Relaxed crystal structures

Y3SbO6 (R-3), relaxed in r2SCAN:
{"group": "R-3", "cell": {"a": 9.633, "c": 11.347}, "sites": [["Y", "18f", 0.0393, 0.2652, 0.209], ["Sb", "3a", 0, 0, 0], ["Sb", "3b", 0, 0, 0.5], ["O", "18f", 0.0241, 0.2219, 0.4028], ["O", "18f", 0.0279, 0.1879, 0.8659]]}

BiSc3O6 (R-3), relaxed in r2SCAN:
{"group": "R-3", "cell": {"a": 9.14, "c": 10.968}, "sites": [["Sc", "18f", 0.034, 0.2614, 0.2122], ["Bi", "3a", 0, 0, 0], ["Bi", "3b", 0, 0, 0.5], ["O", "18f", 0.0129, 0.2285, 0.3961], ["O", "18f", 0.0273, 0.1905, 0.8527]]}

Sc3SbO6 (R-3), relaxed in r2SCAN:
{"group": "R-3", "cell": {"a": 9.082, "c": 10.83}, "sites": [["Sc", "18f", 0.0364, 0.2631, 0.211], ["Sb", "3a", 0, 0, 0], ["Sb", "3b", 0, 0, 0.5], ["O", "18f", 0.0167, 0.2259, 0.3981], ["O", "18f", 0.0273, 0.1895, 0.8572]]}

Y3AsO6 (R-3), relaxed in r2SCAN:
{"group": "R-3", "cell": {"a": 9.499, "c": 11.008}, "sites": [["Y", "18f", 0.0419, 0.2665, 0.2049], ["As", "3a", 0, 0, 0], ["As", "3b", 0, 0, 0.5], ["O", "18f", 0.0262, 0.2128, 0.4032], ["O", "18f", 0.0282, 0.1869, 0.8761]]}

Y3SbO6 (R3), relaxed in r2SCAN:
{"group": "R3", "cell": {"a": 9.717, "c": 11.297}, "sites": [["Y", "9b", 0.0453, 0.2654, 0.209], ["Y", "9b", 0.9691, 0.7411, 0.7894], ["Sb", "3a", 0, 0, 0.0073], ["Sb", "3a", 0, 0, 0.4949], ["O", "9b", 0.0123, 0.1894, 0.4018], ["O", "9b", 0.9688, 0.7423, 0.596], ["O", "9b", 0.0258, 0.2037, 0.8443], ["O", "9b", 0.9719, 0.8249, 0.1214]]}

Y3SbO6 (R-3), relaxed in HSEsol:
{"group": "R-3", "cell": {"a": 9.538, "c": 11.251}, "sites": [["Y", "18f", 0.0394, 0.2654, 0.2091], ["Sb", "3a", 0, 0, 0], ["Sb", "3b", 0, 0, 0.5], ["O", "18f", 0.0246, 0.222, 0.4031], ["O", "18f", 0.0279, 0.1877, 0.8659]]}

Y3SbO6 (R3), relaxed in HSEsol:
{"group": "R3", "cell": {"a": 9.614, "c": 11.198}, "sites": [["Y", "9b", 0.0447, 0.2649, 0.209], ["Y", "9b", 0.9683, 0.7404, 0.7889], ["Sb", "3a", 0, 0, 0.0063], ["Sb", "3a", 0, 0, 0.4965], ["O", "9b", 0.0141, 0.1902, 0.4025], ["O", "9b", 0.9684, 0.743, 0.5953], ["O", "9b", 0.0262, 0.2033, 0.8452], ["O", "9b", 0.972, 0.8247, 0.1211]]}
